Relaxed surfaces of Mg3Cu2 (P4132)

Miller indices refer to the conventional cell with roughly a = 6.9 Å. A slab's termination, or an adsorbate's site, needn't be the most stable one. Unless it was free, the lattice is the bulk crystal's, which may come from another functional.

A (210) slab (24 Cu and 36 Mg atoms), relaxed in RPBE:
60
Lattice="7.0583 0 0 0 15.7829 0 0 0 23.4846" pbc="T T F"
Mg 6.395 12.215 7.178
Mg 2.08 3.011 7.277
Mg 3.819 0.32 7.367
Cu 6.746 14.881 7.553
Mg 2.17 13.541 7.65
Mg 0.523 7.115 7.986
Cu 5.895 9.527 8.192
Mg 5.102 3.992 8.31
Mg 1.646 9.969 8.398
Cu 4.113 11.41 8.406
Cu 1.398 0.677 8.592
Mg 4.348 7.075 8.672
Cu 4.804 13.84 8.774
Cu 2.237 5.03 9.144
Mg 5.867 1.019 9.269
Cu 0.547 3.119 9.433
Mg 3.238 2.421 10.023
Cu 3.031 15.167 10.036
Mg 6.465 11.345 10.055
Mg 0.286 14.285 10.147
Mg 6.567 5.68 10.322
Mg 2.431 12.286 10.33
Cu 6.626 8.506 10.396
Mg 3.953 9.626 10.423
Mg 2.146 7.278 10.711
Cu 3.961 5.011 11.045
Cu 5.747 3.072 11.161
Mg 1.026 1.044 11.435
Cu 1.311 9.994 11.611
Mg 4.898 13.37 11.598
Mg 1.368 3.992 11.887
Cu 4.841 7.368 11.873
Mg 4.556 0.535 12.05
Cu 2.218 14.289 12.324
Cu 0.432 12.35 12.44
Mg 5.676 10.083 12.774
Mg 0.423 7.735 13.062
Cu 3.097 8.855 13.089
Mg 5.96 5.075 13.155
Mg 3.038 11.681 13.163
Mg 3.815 3.076 13.338
Cu 6.56 2.194 13.448
Mg 2.936 6.017 13.43
Mg 6.767 14.94 13.461
Cu 4.076 14.242 14.052
Mg 2.338 0.559 14.215
Cu 5.767 12.331 14.341
Cu 1.275 3.521 14.711
Mg 0.819 10.287 14.813
Cu 4.927 0.901 14.893
Cu 0.584 5.951 15.079
Mg 5.175 7.392 15.087
Mg 1.573 13.369 15.175
Cu 2.366 7.834 15.292
Mg 4.052 10.246 15.499
Mg 5.699 3.82 15.834
Cu 3.216 2.48 15.931
Mg 0.289 1.258 16.118
Mg 5.609 14.35 16.208
Mg 2.866 5.147 16.307

A (210) slab with H added as an adsorbate (24 Cu, 1 H and 36 Mg atoms), relaxed in RPBE with the first 36 atoms held:
61
Lattice="7.0583 0 0 0 15.7829 0 0 0 23.4846" pbc="T T F"
Mg 6.395 12.215 5.928
Mg 2.08 3.011 6.027
Mg 3.819 0.32 6.117
Cu 6.746 14.881 6.303
Mg 2.17 13.541 6.4
Mg 0.523 7.115 6.736
Cu 5.895 9.527 6.942
Mg 5.102 3.992 7.06
Mg 1.646 9.969 7.148
Cu 4.113 11.41 7.156
Cu 1.398 0.677 7.342
Mg 4.348 7.075 7.422
Cu 4.804 13.84 7.524
Cu 2.237 5.03 7.894
Mg 5.867 1.019 8.019
Cu 0.547 3.119 8.183
Mg 3.238 2.421 8.773
Mg 6.465 11.345 8.805
Cu 3.031 15.167 8.786
Mg 0.286 14.285 8.897
Mg 6.567 5.68 9.072
Cu 6.626 8.506 9.146
Mg 2.431 12.286 9.08
Mg 3.953 9.626 9.173
Mg 2.146 7.278 9.461
Cu 3.961 5.011 9.795
Cu 5.747 3.072 9.911
Mg 1.026 1.044 10.185
Mg 4.898 13.37 10.348
Cu 1.311 9.994 10.361
Mg 1.368 3.992 10.637
Cu 4.841 7.368 10.623
Mg 4.556 0.535 10.8
Cu 2.218 14.289 11.074
Cu 0.432 12.35 11.19
Mg 5.676 10.083 11.524
Mg 0.432 7.733 11.819
Cu 3.09 8.846 11.842
Mg 5.953 5.086 11.907
Mg 3.035 11.677 11.919
Mg 3.817 3.083 12.083
Cu 6.547 2.198 12.204
Mg 2.935 6.015 12.181
Mg 6.78 14.933 12.226
Cu 4.079 14.239 12.798
Mg 2.352 0.584 13.013
Cu 5.757 12.318 13.097
Cu 1.296 3.488 13.456
Cu 4.944 0.871 13.616
Mg 0.826 10.275 13.57
Cu 0.571 5.932 13.839
Mg 5.169 7.403 13.824
Mg 1.588 13.352 13.947
Cu 2.366 7.829 14.051
Mg 4.026 10.243 14.26
Mg 5.773 3.838 14.566
Cu 3.309 2.535 14.723
Mg 0.273 1.221 14.881
Mg 2.839 5.192 15.038
Mg 5.617 14.327 14.97
H 4.04 3.705 15.716

A (210) slab with H added as an adsorbate (24 Cu, 1 H and 36 Mg atoms), relaxed in RPBE with the first 36 atoms held:
61
Lattice="7.0583 0 0 0 15.7829 0 0 0 23.4846" pbc="T T F"
Mg 6.395 12.215 5.928
Mg 2.08 3.011 6.027
Mg 3.819 0.32 6.117
Cu 6.746 14.881 6.303
Mg 2.17 13.541 6.4
Mg 0.523 7.115 6.736
Cu 5.895 9.527 6.942
Mg 5.102 3.992 7.06
Mg 1.646 9.969 7.148
Cu 4.113 11.41 7.156
Cu 1.398 0.677 7.342
Mg 4.348 7.075 7.422
Cu 4.804 13.84 7.524
Cu 2.237 5.03 7.894
Mg 5.867 1.019 8.019
Cu 0.547 3.119 8.183
Mg 3.238 2.421 8.773
Mg 6.465 11.345 8.805
Cu 3.031 15.167 8.786
Mg 0.286 14.285 8.897
Mg 6.567 5.68 9.072
Cu 6.626 8.506 9.146
Mg 2.431 12.286 9.08
Mg 3.953 9.626 9.173
Mg 2.146 7.278 9.461
Cu 3.961 5.011 9.795
Cu 5.747 3.072 9.911
Mg 1.026 1.044 10.185
Mg 4.898 13.37 10.348
Cu 1.311 9.994 10.361
Mg 1.368 3.992 10.637
Cu 4.841 7.368 10.623
Mg 4.556 0.535 10.8
Cu 2.218 14.289 11.074
Cu 0.432 12.35 11.19
Mg 5.676 10.083 11.524
Mg 0.425 7.741 11.815
Mg 6.011 5.097 11.943
Cu 3.071 8.824 11.914
Mg 3.038 11.676 11.907
Mg 3.823 3.098 12.077
Cu 6.56 2.202 12.2
Mg 2.915 6.011 12.176
Mg 6.769 14.942 12.225
Cu 4.083 14.26 12.806
Mg 2.326 0.572 12.987
Cu 5.756 12.334 13.106
Cu 1.23 3.633 13.441
Cu 4.908 0.941 13.648
Mg 0.812 10.304 13.562
Mg 5.101 7.448 13.763
Mg 1.594 13.351 13.93
Cu 0.487 6.054 13.993
Cu 2.32 7.857 14.108
Mg 4.013 10.285 14.269
Mg 5.638 3.926 14.641
Cu 3.176 2.561 14.65
Mg 0.261 1.368 14.859
Mg 5.644 14.388 14.965
Mg 2.797 5.189 15.113
H 1.455 6.865 15.192

A (210) slab with H added as an adsorbate (24 Cu, 1 H and 36 Mg atoms), relaxed in RPBE with the first 36 atoms held:
61
Lattice="7.0583 0 0 0 15.7829 0 0 0 23.4846" pbc="T T F"
Mg 6.395 12.215 5.928
Mg 2.08 3.011 6.027
Mg 3.819 0.32 6.117
Cu 6.746 14.881 6.303
Mg 2.17 13.541 6.4
Mg 0.523 7.115 6.736
Cu 5.895 9.527 6.942
Mg 5.102 3.992 7.06
Mg 1.646 9.969 7.148
Cu 4.113 11.41 7.156
Cu 1.398 0.677 7.342
Mg 4.348 7.075 7.422
Cu 4.804 13.84 7.524
Cu 2.237 5.03 7.894
Mg 5.867 1.019 8.019
Cu 0.547 3.119 8.183
Mg 3.238 2.421 8.773
Mg 6.465 11.345 8.805
Cu 3.031 15.167 8.786
Mg 0.286 14.285 8.897
Mg 6.567 5.68 9.072
Cu 6.626 8.506 9.146
Mg 2.431 12.286 9.08
Mg 3.953 9.626 9.173
Mg 2.146 7.278 9.461
Cu 3.961 5.011 9.795
Cu 5.747 3.072 9.911
Mg 1.026 1.044 10.185
Mg 4.898 13.37 10.348
Cu 1.311 9.994 10.361
Mg 1.368 3.992 10.637
Cu 4.841 7.368 10.623
Mg 4.556 0.535 10.8
Cu 2.218 14.289 11.074
Cu 0.432 12.35 11.19
Mg 5.676 10.083 11.524
Mg 0.434 7.747 11.801
Cu 3.105 8.839 11.775
Mg 5.966 5.083 11.905
Mg 3.03 11.675 11.924
Mg 3.816 3.094 12.098
Cu 6.561 2.205 12.207
Mg 2.919 6.058 12.206
Mg 6.768 14.937 12.222
Cu 4.086 14.25 12.802
Mg 2.331 0.564 12.986
Cu 5.764 12.316 13.128
Cu 1.276 3.537 13.467
Cu 4.924 0.904 13.641
Mg 0.797 10.274 13.631
Cu 0.585 5.969 13.82
Mg 5.175 7.399 13.796
Mg 1.578 13.355 13.921
Cu 2.342 7.915 14.115
Mg 3.976 10.201 14.246
Mg 5.707 3.878 14.602
Cu 3.235 2.515 14.678
Mg 0.268 1.295 14.872
H 2.133 9.352 14.949
Mg 5.636 14.355 14.971
Mg 2.861 5.186 15.069

A (210) slab with O added as an adsorbate (24 Cu, 36 Mg and 1 O atoms), relaxed in RPBE with the first 36 atoms held:
61
Lattice="7.0583 0 0 0 15.7829 0 0 0 23.4846" pbc="T T F"
Mg 6.395 12.215 5.928
Mg 2.08 3.011 6.027
Mg 3.819 0.32 6.117
Cu 6.746 14.881 6.303
Mg 2.17 13.541 6.4
Mg 0.523 7.115 6.736
Cu 5.895 9.527 6.942
Mg 5.102 3.992 7.06
Mg 1.646 9.969 7.148
Cu 4.113 11.41 7.156
Cu 1.398 0.677 7.342
Mg 4.348 7.075 7.422
Cu 4.804 13.84 7.524
Cu 2.237 5.03 7.894
Mg 5.867 1.019 8.019
Cu 0.547 3.119 8.183
Mg 3.238 2.421 8.773
Mg 6.465 11.345 8.805
Cu 3.031 15.167 8.786
Mg 0.286 14.285 8.897
Mg 6.567 5.68 9.072
Cu 6.626 8.506 9.146
Mg 2.431 12.286 9.08
Mg 3.953 9.626 9.173
Mg 2.146 7.278 9.461
Cu 3.961 5.011 9.795
Cu 5.747 3.072 9.911
Mg 1.026 1.044 10.185
Mg 4.898 13.37 10.348
Cu 1.311 9.994 10.361
Mg 1.368 3.992 10.637
Cu 4.841 7.368 10.623
Mg 4.556 0.535 10.8
Cu 2.218 14.289 11.074
Cu 0.432 12.35 11.19
Mg 5.676 10.083 11.524
Mg 0.442 7.744 11.827
Cu 3.104 8.815 11.828
Mg 5.966 5.091 11.92
Mg 2.996 11.716 12.017
Mg 3.829 3.083 12.09
Cu 6.599 2.18 12.214
Mg 2.934 5.985 12.176
Mg 6.803 14.921 12.213
Cu 4.113 14.346 12.764
Mg 2.32 0.601 12.975
Cu 5.747 12.377 13.026
Cu 1.277 3.546 13.477
Cu 4.929 0.915 13.632
Mg 0.802 10.308 13.553
Mg 5.127 7.474 13.801
Cu 0.549 5.966 13.868
Cu 2.34 7.783 14.013
O 2.326 11.493 14.031
Mg 1.637 13.362 13.994
Mg 3.936 10.335 14.286
Mg 5.701 3.874 14.617
Cu 3.25 2.526 14.68
Mg 0.267 1.288 14.9
Mg 5.657 14.346 14.94
Mg 2.85 5.17 15.088

A (210) slab with O added as an adsorbate (24 Cu, 36 Mg and 1 O atoms), relaxed in RPBE with the first 36 atoms held:
61
Lattice="7.0583 0 0 0 15.7829 0 0 0 23.4846" pbc="T T F"
Mg 6.395 12.215 5.928
Mg 2.08 3.011 6.027
Mg 3.819 0.32 6.117
Cu 6.746 14.881 6.303
Mg 2.17 13.541 6.4
Mg 0.523 7.115 6.736
Cu 5.895 9.527 6.942
Mg 5.102 3.992 7.06
Mg 1.646 9.969 7.148
Cu 4.113 11.41 7.156
Cu 1.398 0.677 7.342
Mg 4.348 7.075 7.422
Cu 4.804 13.84 7.524
Cu 2.237 5.03 7.894
Mg 5.867 1.019 8.019
Cu 0.547 3.119 8.183
Mg 3.238 2.421 8.773
Mg 6.465 11.345 8.805
Cu 3.031 15.167 8.786
Mg 0.286 14.285 8.897
Mg 6.567 5.68 9.072
Cu 6.626 8.506 9.146
Mg 2.431 12.286 9.08
Mg 3.953 9.626 9.173
Mg 2.146 7.278 9.461
Cu 3.961 5.011 9.795
Cu 5.747 3.072 9.911
Mg 1.026 1.044 10.185
Mg 4.898 13.37 10.348
Cu 1.311 9.994 10.361
Mg 1.368 3.992 10.637
Cu 4.841 7.368 10.623
Mg 4.556 0.535 10.8
Cu 2.218 14.289 11.074
Cu 0.432 12.35 11.19
Mg 5.676 10.083 11.524
Mg 0.422 7.741 11.808
Cu 3.087 8.847 11.835
Mg 5.943 5.07 11.914
Mg 3.041 11.669 11.896
Mg 3.754 3.052 12.108
Cu 6.497 2.216 12.194
Mg 2.913 6.017 12.186
Mg 6.797 14.969 12.245
Cu 4.127 14.235 12.795
Mg 2.301 0.4 13.125
Cu 5.736 12.299 13.081
Cu 1.213 3.544 13.451
Cu 4.832 0.963 13.65
Mg 0.798 10.293 13.582
Cu 0.537 5.98 13.844
Mg 5.139 7.429 13.789
Mg 1.603 13.336 13.859
Cu 2.335 7.848 14.042
Mg 4.007 10.264 14.26
O 0.704 15.134 14.263
Mg 5.635 3.833 14.593
Cu 3.138 2.528 14.686
Mg 0.216 1.294 14.777
Mg 5.797 14.424 14.853
Mg 2.815 5.19 15.075

A (310) slab (32 Cu and 48 Mg atoms), relaxed in RPBE:
80
Lattice="7.0583 0 0 0 22.3204 0 0 0 23.1553" pbc="T T F"
Mg 6.313 11.34 7.538
Cu 1.266 22.145 7.544
Mg 5.099 3.222 7.641
Mg 0.419 6.236 7.616
Mg 6.676 16.672 7.918
Mg 5.614 22.245 7.88
Cu 5.865 8.566 8.173
Mg 2.075 12.572 8.233
Mg 3.962 14.964 8.249
Mg 4.279 6.154 8.283
Cu 6.621 13.938 8.345
Mg 0.418 19.704 8.346
Cu 0.46 2.083 8.406
Mg 2.546 17.719 8.378
Cu 2.14 4.024 8.541
Mg 1.573 8.953 8.493
Cu 4.027 10.307 8.576
Cu 3.058 20.729 8.629
Mg 3.13 1.35 8.853
Cu 4.768 12.564 9.469
Cu 1.423 15.278 9.481
Mg 6.554 4.558 9.783
Mg 5.015 18.708 9.785
Mg 0.802 22.09 10.091
Cu 5.698 1.821 10.178
Cu 6.594 7.31 10.245
Cu 3.938 3.748 10.341
Mg 2.107 6.031 10.346
Mg 6.392 10.124 10.302
Mg 3.93 8.349 10.418
Mg 5.765 15.397 10.498
Cu 0.544 17.572 10.544
Mg 2.48 10.983 10.695
Cu 2.301 19.487 10.71
Mg 4.567 21.549 10.72
Mg 0.308 12.924 10.816
Cu 3.045 13.855 10.823
Mg 1.359 2.594 10.954
Mg 3.215 16.851 11.214
Cu 4.813 5.93 11.522
Cu 1.284 8.578 11.634
Mg 6.745 19.978 11.941
Mg 4.888 11.914 12.202
Cu 6.574 0.653 12.332
Mg 3.837 1.584 12.339
Mg 1.038 15.28 12.435
Cu 5.83 17.342 12.445
Mg 6.009 3.526 12.46
Cu 4.074 19.257 12.611
Mg 0.401 6.16 12.738
Mg 2.236 21.432 12.657
Mg 5.637 8.477 12.809
Cu 0.409 10.76 12.814
Mg 2.863 4.384 12.853
Cu 3.064 7.198 12.91
Cu 2.169 12.688 12.978
Mg 4.331 14.738 13.065
Mg 3.025 9.95 13.372
Mg 1.486 18.121 13.37
Cu 1.239 1.945 13.686
Cu 4.952 21.55 13.675
Mg 6.659 13.158 14.302
Cu 6.587 16.099 14.527
Cu 0.498 4.201 14.579
Cu 5.669 10.485 14.614
Mg 5.102 5.555 14.662
Cu 3.989 12.425 14.749
Cu 3.092 0.571 14.811
Mg 3.947 17.125 14.809
Mg 6.076 19.11 14.777
Mg 5.604 1.937 14.922
Mg 0.75 8.354 14.873
Mg 0.433 21.865 14.906
Cu 2.335 5.942 14.982
Mg 3.147 20.157 15.237
Mg 2.085 14.583 15.276
Mg 3.948 8.272 15.54
Mg 1.57 11.286 15.514
Mg 2.783 3.168 15.617
Cu 4.795 14.684 15.611

A (310) slab with H added as an adsorbate (32 Cu, 1 H and 48 Mg atoms), relaxed in RPBE with the first 48 atoms held:
81
Lattice="7.0583 0 0 0 22.3204 0 0 0 23.1553" pbc="T T F"
Mg 6.313 11.34 6.288
Cu 1.266 22.145 6.294
Mg 5.099 3.222 6.391
Mg 0.419 6.236 6.366
Mg 5.614 22.245 6.63
Mg 6.676 16.672 6.668
Cu 5.865 8.566 6.923
Mg 4.279 6.154 7.033
Mg 2.075 12.572 6.983
Mg 3.962 14.964 6.999
Cu 6.621 13.938 7.095
Mg 2.546 17.719 7.128
Mg 0.418 19.704 7.096
Cu 0.46 2.083 7.156
Mg 1.573 8.953 7.243
Cu 2.14 4.024 7.291
Cu 4.027 10.307 7.326
Cu 3.058 20.729 7.379
Mg 3.13 1.35 7.603
Cu 4.768 12.564 8.219
Cu 1.423 15.278 8.231
Mg 6.554 4.558 8.533
Mg 5.015 18.708 8.535
Mg 0.802 22.09 8.841
Cu 5.698 1.821 8.928
Cu 6.594 7.31 8.995
Cu 3.938 3.748 9.091
Mg 2.107 6.031 9.096
Mg 6.392 10.124 9.052
Mg 3.93 8.349 9.168
Mg 5.765 15.397 9.248
Cu 0.544 17.572 9.294
Mg 2.48 10.983 9.445
Cu 2.301 19.487 9.46
Mg 4.567 21.549 9.47
Mg 0.308 12.924 9.566
Cu 3.045 13.855 9.573
Mg 1.359 2.594 9.704
Mg 3.215 16.851 9.964
Cu 4.813 5.93 10.272
Cu 1.284 8.578 10.384
Mg 6.745 19.978 10.691
Mg 4.888 11.914 10.952
Cu 6.574 0.653 11.082
Mg 3.837 1.584 11.089
Mg 6.009 3.526 11.21
Mg 1.038 15.28 11.185
Cu 5.83 17.342 11.195
Cu 4.07 19.247 11.336
Mg 2.261 21.401 11.413
Mg 0.405 6.155 11.49
Mg 2.87 4.379 11.6
Mg 5.641 8.472 11.553
Cu 0.413 10.764 11.567
Cu 3.067 7.199 11.667
Cu 2.186 12.69 11.735
Mg 4.349 14.751 11.813
Mg 3.028 9.942 12.112
Mg 1.497 18.12 12.138
Cu 1.267 1.913 12.428
Cu 4.972 21.524 12.396
Mg 6.676 13.155 13.047
Cu 0.51 4.176 13.314
Cu 6.61 16.08 13.255
Mg 5.11 5.538 13.414
Cu 5.664 10.477 13.354
Cu 4.003 12.427 13.504
Cu 3.126 0.541 13.561
Mg 0.76 8.356 13.607
Mg 3.981 17.145 13.57
Mg 6.082 19.109 13.561
Mg 5.629 1.925 13.664
Cu 2.334 5.926 13.724
Mg 0.449 21.844 13.652
Mg 2.092 14.618 14.023
Mg 3.217 20.133 13.976
Mg 3.954 8.264 14.278
Mg 1.595 11.284 14.26
Mg 2.796 3.147 14.356
Cu 4.808 14.682 14.35
H 4.472 18.743 14.725

A (310) slab with H added as an adsorbate (32 Cu, 1 H and 48 Mg atoms), relaxed in RPBE with the first 48 atoms held:
81
Lattice="7.0583 0 0 0 22.3204 0 0 0 23.1553" pbc="T T F"
Mg 6.313 11.34 6.288
Cu 1.266 22.145 6.294
Mg 5.099 3.222 6.391
Mg 0.419 6.236 6.366
Mg 5.614 22.245 6.63
Mg 6.676 16.672 6.668
Cu 5.865 8.566 6.923
Mg 4.279 6.154 7.033
Mg 2.075 12.572 6.983
Mg 3.962 14.964 6.999
Cu 6.621 13.938 7.095
Mg 2.546 17.719 7.128
Mg 0.418 19.704 7.096
Cu 0.46 2.083 7.156
Mg 1.573 8.953 7.243
Cu 2.14 4.024 7.291
Cu 4.027 10.307 7.326
Cu 3.058 20.729 7.379
Mg 3.13 1.35 7.603
Cu 4.768 12.564 8.219
Cu 1.423 15.278 8.231
Mg 6.554 4.558 8.533
Mg 5.015 18.708 8.535
Mg 0.802 22.09 8.841
Cu 5.698 1.821 8.928
Cu 6.594 7.31 8.995
Cu 3.938 3.748 9.091
Mg 2.107 6.031 9.096
Mg 6.392 10.124 9.052
Mg 3.93 8.349 9.168
Mg 5.765 15.397 9.248
Cu 0.544 17.572 9.294
Mg 2.48 10.983 9.445
Cu 2.301 19.487 9.46
Mg 4.567 21.549 9.47
Mg 0.308 12.924 9.566
Cu 3.045 13.855 9.573
Mg 1.359 2.594 9.704
Mg 3.215 16.851 9.964
Cu 4.813 5.93 10.272
Cu 1.284 8.578 10.384
Mg 6.745 19.978 10.691
Mg 4.888 11.914 10.952
Cu 6.574 0.653 11.082
Mg 3.837 1.584 11.089
Mg 6.009 3.526 11.21
Mg 1.038 15.28 11.185
Cu 5.83 17.342 11.195
Cu 4.071 19.247 11.348
Mg 2.25 21.45 11.421
Mg 0.408 6.148 11.496
Mg 2.875 4.368 11.61
Mg 5.639 8.465 11.558
Cu 0.406 10.754 11.573
Cu 3.061 7.187 11.669
Cu 2.175 12.683 11.732
Mg 4.341 14.742 11.809
Mg 3.027 9.94 12.107
Mg 1.486 18.125 12.121
Cu 1.261 1.924 12.412
Cu 4.953 21.524 12.374
Mg 6.668 13.157 13.049
Cu 0.476 4.169 13.338
Cu 6.596 16.1 13.268
Mg 5.094 5.543 13.397
Cu 5.647 10.478 13.354
Cu 3.998 12.437 13.503
Mg 3.95 17.127 13.533
Mg 6.079 19.104 13.523
Cu 3.145 0.582 13.641
Mg 5.645 1.936 13.641
Mg 0.761 8.351 13.604
Mg 0.441 21.841 13.638
Cu 2.317 5.919 13.728
Mg 2.089 14.601 14.018
Mg 3.158 20.14 13.971
Mg 3.936 8.266 14.279
Mg 1.596 11.278 14.256
Mg 2.753 3.2 14.351
Cu 4.803 14.693 14.354
H 3.909 1.609 14.777

A (310) slab with H added as an adsorbate (32 Cu, 1 H and 48 Mg atoms), relaxed in RPBE with the first 48 atoms held:
81
Lattice="7.0583 0 0 0 22.3204 0 0 0 23.1553" pbc="T T F"
Mg 6.313 11.34 6.288
Cu 1.266 22.145 6.294
Mg 5.099 3.222 6.391
Mg 0.419 6.236 6.366
Mg 5.614 22.245 6.63
Mg 6.676 16.672 6.668
Cu 5.865 8.566 6.923
Mg 4.279 6.154 7.033
Mg 2.075 12.572 6.983
Mg 3.962 14.964 6.999
Cu 6.621 13.938 7.095
Mg 2.546 17.719 7.128
Mg 0.418 19.704 7.096
Cu 0.46 2.083 7.156
Mg 1.573 8.953 7.243
Cu 2.14 4.024 7.291
Cu 4.027 10.307 7.326
Cu 3.058 20.729 7.379
Mg 3.13 1.35 7.603
Cu 4.768 12.564 8.219
Cu 1.423 15.278 8.231
Mg 6.554 4.558 8.533
Mg 5.015 18.708 8.535
Mg 0.802 22.09 8.841
Cu 5.698 1.821 8.928
Cu 6.594 7.31 8.995
Cu 3.938 3.748 9.091
Mg 2.107 6.031 9.096
Mg 6.392 10.124 9.052
Mg 3.93 8.349 9.168
Mg 5.765 15.397 9.248
Cu 0.544 17.572 9.294
Mg 2.48 10.983 9.445
Cu 2.301 19.487 9.46
Mg 4.567 21.549 9.47
Mg 0.308 12.924 9.566
Cu 3.045 13.855 9.573
Mg 1.359 2.594 9.704
Mg 3.215 16.851 9.964
Cu 4.813 5.93 10.272
Cu 1.284 8.578 10.384
Mg 6.745 19.978 10.691
Mg 4.888 11.914 10.952
Cu 6.574 0.653 11.082
Mg 3.837 1.584 11.089
Mg 6.009 3.526 11.21
Mg 1.038 15.28 11.185
Cu 5.83 17.342 11.195
Cu 4.071 19.26 11.357
Mg 2.228 21.43 11.405
Mg 0.391 6.143 11.491
Mg 2.847 4.373 11.587
Mg 5.623 8.46 11.558
Cu 0.404 10.751 11.575
Cu 3.03 7.158 11.733
Cu 2.175 12.685 11.73
Mg 4.343 14.744 11.81
Mg 3.029 9.941 12.102
Mg 1.483 18.122 12.126
Cu 1.231 1.97 12.409
Cu 4.935 21.562 12.417
Mg 6.671 13.157 13.049
Cu 6.601 16.109 13.271
Cu 0.426 4.201 13.424
Mg 5.05 5.558 13.367
Cu 5.643 10.473 13.352
Cu 4.004 12.443 13.5
Mg 3.956 17.137 13.534
Mg 6.076 19.128 13.521
Cu 3.075 0.585 13.556
Mg 0.752 8.384 13.575
Mg 0.412 21.892 13.641
Mg 5.578 1.974 13.691
Cu 2.285 5.912 13.791
Mg 2.091 14.609 14.018
Mg 3.139 20.162 13.976
Mg 3.92 8.272 14.283
Mg 1.613 11.293 14.257
Mg 2.738 3.148 14.37
Cu 4.807 14.699 14.353
H 1.416 4.781 14.738

A (310) slab with H added as an adsorbate (32 Cu, 1 H and 48 Mg atoms), relaxed in RPBE with the first 48 atoms held:
81
Lattice="7.0583 0 0 0 22.3204 0 0 0 23.1553" pbc="T T F"
Mg 6.313 11.34 6.288
Cu 1.266 22.145 6.294
Mg 5.099 3.222 6.391
Mg 0.419 6.236 6.366
Mg 5.614 22.245 6.63
Mg 6.676 16.672 6.668
Cu 5.865 8.566 6.923
Mg 4.279 6.154 7.033
Mg 2.075 12.572 6.983
Mg 3.962 14.964 6.999
Cu 6.621 13.938 7.095
Mg 2.546 17.719 7.128
Mg 0.418 19.704 7.096
Cu 0.46 2.083 7.156
Mg 1.573 8.953 7.243
Cu 2.14 4.024 7.291
Cu 4.027 10.307 7.326
Cu 3.058 20.729 7.379
Mg 3.13 1.35 7.603
Cu 4.768 12.564 8.219
Cu 1.423 15.278 8.231
Mg 6.554 4.558 8.533
Mg 5.015 18.708 8.535
Mg 0.802 22.09 8.841
Cu 5.698 1.821 8.928
Cu 6.594 7.31 8.995
Cu 3.938 3.748 9.091
Mg 2.107 6.031 9.096
Mg 6.392 10.124 9.052
Mg 3.93 8.349 9.168
Mg 5.765 15.397 9.248
Cu 0.544 17.572 9.294
Mg 2.48 10.983 9.445
Cu 2.301 19.487 9.46
Mg 4.567 21.549 9.47
Mg 0.308 12.924 9.566
Cu 3.045 13.855 9.573
Mg 1.359 2.594 9.704
Mg 3.215 16.851 9.964
Cu 4.813 5.93 10.272
Cu 1.284 8.578 10.384
Mg 6.745 19.978 10.691
Mg 4.888 11.914 10.952
Cu 6.574 0.653 11.082
Mg 3.837 1.584 11.089
Mg 6.009 3.526 11.21
Mg 1.038 15.28 11.185
Cu 5.83 17.342 11.195
Cu 4.071 19.256 11.358
Mg 2.235 21.429 11.402
Mg 0.407 6.16 11.482
Mg 2.852 4.404 11.631
Cu 3.066 7.198 11.613
Mg 5.631 8.461 11.579
Cu 0.387 10.749 11.589
Cu 2.172 12.68 11.725
Mg 4.338 14.742 11.81
Mg 3.017 9.94 12.12
Mg 1.48 18.123 12.12
Cu 1.253 1.924 12.424
Cu 4.946 21.541 12.417
Mg 6.659 13.164 13.05
Cu 0.511 4.187 13.303
Cu 6.589 16.099 13.268
Mg 5.106 5.542 13.376
Cu 5.635 10.479 13.381
Cu 3.99 12.45 13.5
Mg 3.945 17.129 13.53
Mg 6.075 19.104 13.523
Cu 3.1 0.567 13.562
Mg 0.423 21.847 13.641
Mg 5.617 1.937 13.662
Mg 0.75 8.333 13.651
Cu 2.321 5.982 13.803
Mg 2.082 14.607 14.023
Mg 3.144 20.149 13.977
Mg 1.588 11.297 14.242
Mg 3.896 8.24 14.275
Mg 2.795 3.177 14.358
Cu 4.794 14.7 14.362
H 2.1 7.259 14.857

A (310) slab with O added as an adsorbate (32 Cu, 48 Mg and 1 O atoms), relaxed in RPBE with the first 48 atoms held:
81
Lattice="7.0583 0 0 0 22.3204 0 0 0 23.1553" pbc="T T F"
Mg 6.313 11.34 6.288
Cu 1.266 22.145 6.294
Mg 5.099 3.222 6.391
Mg 0.419 6.236 6.366
Mg 5.614 22.245 6.63
Mg 6.676 16.672 6.668
Cu 5.865 8.566 6.923
Mg 4.279 6.154 7.033
Mg 2.075 12.572 6.983
Mg 3.962 14.964 6.999
Cu 6.621 13.938 7.095
Mg 2.546 17.719 7.128
Mg 0.418 19.704 7.096
Cu 0.46 2.083 7.156
Mg 1.573 8.953 7.243
Cu 2.14 4.024 7.291
Cu 4.027 10.307 7.326
Cu 3.058 20.729 7.379
Mg 3.13 1.35 7.603
Cu 4.768 12.564 8.219
Cu 1.423 15.278 8.231
Mg 6.554 4.558 8.533
Mg 5.015 18.708 8.535
Mg 0.802 22.09 8.841
Cu 5.698 1.821 8.928
Cu 6.594 7.31 8.995
Cu 3.938 3.748 9.091
Mg 2.107 6.031 9.096
Mg 6.392 10.124 9.052
Mg 3.93 8.349 9.168
Mg 5.765 15.397 9.248
Cu 0.544 17.572 9.294
Mg 2.48 10.983 9.445
Cu 2.301 19.487 9.46
Mg 4.567 21.549 9.47
Mg 0.308 12.924 9.566
Cu 3.045 13.855 9.573
Mg 1.359 2.594 9.704
Mg 3.215 16.851 9.964
Cu 4.813 5.93 10.272
Cu 1.284 8.578 10.384
Mg 6.745 19.978 10.691
Mg 4.888 11.914 10.952
Cu 6.574 0.653 11.082
Mg 3.837 1.584 11.089
Mg 6.009 3.526 11.21
Mg 1.038 15.28 11.185
Cu 5.83 17.342 11.195
Cu 4.077 19.26 11.356
Mg 2.235 21.424 11.4
Mg 0.397 6.17 11.505
Cu 0.405 10.812 11.486
Mg 2.859 4.357 11.581
Mg 5.609 8.511 11.582
Cu 3.068 7.176 11.654
Cu 2.189 12.682 11.755
Mg 4.36 14.769 11.803
Mg 1.49 18.126 12.114
Mg 2.967 9.961 12.239
Cu 1.241 1.939 12.422
Cu 4.948 21.545 12.417
Mg 6.692 13.193 13.057
Cu 0.456 4.174 13.336
Cu 5.712 10.577 13.291
Cu 6.626 16.129 13.272
Mg 5.064 5.563 13.404
Cu 4.037 12.543 13.479
Mg 3.969 17.163 13.512
Mg 6.102 19.124 13.537
Cu 3.093 0.566 13.554
Mg 0.747 8.389 13.595
Mg 0.429 21.868 13.644
Mg 5.592 1.94 13.671
Cu 2.297 5.867 13.683
Mg 2.105 14.658 14.027
Mg 3.149 20.158 13.98
O 2.285 9.489 14.228
Mg 3.851 8.264 14.3
Mg 1.6 11.34 14.292
Mg 2.759 3.148 14.371
Cu 4.829 14.759 14.364
